Relaxed crystal structures

Y2Co2In (Cmmm), relaxed in r2SCAN:
{"group": "Cmmm", "cell": {"a": 3.804, "b": 13.94, "c": 3.969}, "sites": [["Y", "4i", 0, 0.1363, 0], ["Co", "4j", 0, 0.2909, 0.5], ["In", "2c", 0.5, 0, 0.5]]}

Y2Co15Al2 (R-3m), relaxed in r2SCAN:
{"group": "R-3m", "cell": {"a": 8.314, "c": 12.243}, "sites": [["Y", "6c", 0, 0, 0.353], ["Al", "6c", 0, 0, 0.1051], ["Co", "9d", 0.5, 0, 0.5], ["Co", "18f", 0.2843, 0, 0], ["Co", "18h", 0.4987, 0.5013, 0.1492]]}

Y2Co15Zn2 (R-3m), relaxed in r2SCAN:
{"group": "R-3m", "cell": {"a": 8.37, "c": 12.163}, "sites": [["Y", "6c", 0, 0, 0.3433], ["Zn", "6c", 0, 0, 0.0998], ["Co", "9d", 0.5, 0, 0.5], ["Co", "18f", 0.293, 0, 0], ["Co", "18h", 0.5002, 0.4998, 0.158]]}

Y2Ta2Co15 (R-3m), relaxed in r2SCAN:
{"group": "R-3m", "cell": {"a": 8.4, "c": 12.36}, "sites": [["Y", "6c", 0, 0, 0.3533], ["Ta", "6c", 0, 0, 0.1049], ["Co", "9d", 0.5, 0, 0.5], ["Co", "18f", 0.2916, 0, 0], ["Co", "18h", 0.4973, 0.5027, 0.1508]]}

Y2V2Co15 (R-3m), relaxed in r2SCAN:
{"group": "R-3m", "cell": {"a": 8.314, "c": 12.138}, "sites": [["Y", "6c", 0, 0, 0.347], ["V", "6c", 0, 0, 0.0928], ["Co", "9d", 0.5, 0, 0.5], ["Co", "18f", 0.2919, 0, 0], ["Co", "18h", 0.4996, 0.5004, 0.154]]}

Y2Mo2Co15 (R-3m), relaxed in r2SCAN:
{"group": "R-3m", "cell": {"a": 8.369, "c": 12.25}, "sites": [["Y", "6c", 0, 0, 0.3477], ["Mo", "6c", 0, 0, 0.0959], ["Co", "9d", 0.5, 0, 0.5], ["Co", "18f", 0.2941, 0, 0], ["Co", "18h", 0.4974, 0.5026, 0.1521]]}

Y2Co15Cu2 (R-3m), relaxed in r2SCAN:
{"group": "R-3m", "cell": {"a": 8.35, "c": 12.053}, "sites": [["Y", "6c", 0, 0, 0.3387], ["Cu", "6c", 0, 0, 0.0983], ["Co", "9d", 0.5, 0, 0.5], ["Co", "18f", 0.2882, 0, 0], ["Co", "18h", 0.5002, 0.4998, 0.1574]]}

Li2Y2Co15 (R-3m), relaxed in r2SCAN:
{"group": "R-3m", "cell": {"a": 8.366, "c": 12.04}, "sites": [["Y", "6c", 0, 0, 0.3404], ["Li", "6c", 0, 0, 0.0934], ["Co", "9d", 0.5, 0, 0.5], ["Co", "18f", 0.2953, 0, 0], ["Co", "18h", 0.5, 0.5, 0.1593]]}

Li2Y2Co15 (C2/m), relaxed in r2SCAN:
{"group": "C2/m", "cell": {"a": 11.624, "b": 4.775, "c": 9.419, "beta": 111.11}, "sites": [["Li", "4i", 0.094, 0, 0.0925], ["Y", "4i", 0.3498, 0, 0.3358], ["Co", "4i", 0.9082, 0, 0.188], ["Co", "4i", 0.225, 0, 0.5399], ["Co", "4i", 0.5465, 0, 0.9055], ["Co", "4i", 0.6803, 0, 0.1755], ["Co", "2c", 0, 0, 0.5], ["Co", "8j", 0.0868, 0.2503, 0.3309], ["Co", "4e", 0.25, 0.25, 0]]}

Li2Y2Co15 (P1), relaxed in r2SCAN:
{"group": "P1", "cell": {"a": 6.296, "b": 6.283, "c": 6.272, "alpha": 82.67, "beta": 82.57, "gamma": 82.65}, "sites": [["Y", "1a", 0.341, 0.341, 0.341], ["Y", "1a", 0.6581, 0.6553, 0.6599], ["Li", "1a", 0.0914, 0.0852, 0.092], ["Li", "1a", 0.2929, 0.7059, 0.0006], ["Co", "1a", 0.895, 0.8898, 0.8915], ["Co", "1a", 0.5056, -0.0002, 0.0017], ["Co", "1a", -0.0036, 0.5012, -0.0034], ["Co", "1a", -0.002, -0.004, 0.5025], ["Co", "1a", 0.7075, 0.2908, 0.001], ["Co", "1a", -0.0027, 0.2871, 0.7083], ["Co", "1a", -0.0089, 0.7024, 0.3058], ["Co", "1a", 0.2978, 0.0072, 0.692], ["Co", "1a", 0.7083, 0.001, 0.2919], ["Co", "1a", 0.6607, 0.1551, 0.6624], ["Co", "1a", 0.1537, 0.6556, 0.6567], ["Co", "1a", 0.666, 0.6609, 0.1602], ["Co", "1a", 0.348, 0.8412, 0.349], ["Co", "1a", 0.8408, 0.3369, 0.3391], ["Co", "1a", 0.337, 0.333, 0.8361]]}
